Crystal record: Ra3Sr3S2O4 (P-1)

Ra3Sr3S2O4 was derived from RaSrS2 (R-3m; itself a constructed crystal) by replacing 66.7% of the S by O in an ordered pattern.

How was it computed?
The geometry is from r2SCAN (our DFT code, 540 eV cutoff) under symmetry constraints. Single-point runs followed with the hybrid HSE06 (VASP). Values from PBEsol (our DFT code) follow a separate relaxation.

Computing times, on virtual CPUs of a shared AMD EPYC server
Method | k-points | One run
r2SCAN (our DFT code) | 4×4×4 | 2.4 min on 1 CPU
PBEsol (our DFT code) | 4×4×4 | 2.1 min on 1 CPU
SCAN+rVV10 (VASP) | 4×4×4 | not given
r2SCAN+D3(BJ) (our DFT code) | 4×4×4 | 95 s on 1 CPU
DD-r2SCANH (our DFT code) | 3×3×2 | 1.9 min on 2 CPUs
HSE06 (VASP) | 3×3×3 | not given
One run is the wall time to compute the 12-atom cell from scratch, at fixed geometry with those k-points, plus any analysis of its bands, orbitals and charges, which differs between methods. One run of DD-r2SCANH (our DFT code) leaves out the run for its permittivity. Semilocal runs correct the energies, forces and stresses of HSE06 (VASP) for a coarse k-mesh, and a single run's time leaves them out.

Spin-orbit coupling is left out of the properties listed below, though the crystal holds Ra. The formation energy's elemental references include the S8 molecule. The HSE06 k-mesh is coarse, which can put its gap about 0.05 eV off.

Where are the atoms?
The crystal is triclinic, P-1 (No. 2), with a = 6.930 Å, b = 7.051 Å, c = 7.159 Å, α = 80.4°, β = 62.3°, γ = 71.6°. Its sites are S 2i (0.410, 0.276, 0.150); O 2i (0.262, 0.724, 0.495), 2i (0.117, 0.263, 0.778); Sr 1g (0, 1/2, 1/2), 2i (0.665, 0.524, 0.219); Ra 2i (0.132, 0.971, 0.194), 1f (1/2, 0, 1/2).

What is known of its stability?
At 0 K, r2SCAN finds it unstable, with imaginary vibration at the zone centre (down to 32i cm⁻¹).

What does the calculation predict?
Property | r2SCAN | HSE06 | PBEsol
Band gap (eV) | 2.58 | 3.28 | 2.03
Formation energy (eV/atom) | −2.484 | n/a | −2.287
Volume per atom (Å³) | 24.48 | n/a | 23.68
Bulk modulus (GPa) | n/a | n/a | 40
Harmonic-mean electron mass (m_e) | 0.558 | n/a | 0.540

In r2SCAN the gap is indirect; the valence edge is mainly S p and O p; the conduction edge is mainly Ra d and Sr d. The hybrid DD-r2SCANH in our DFT code disagrees on the band gap, giving 4.16 eV.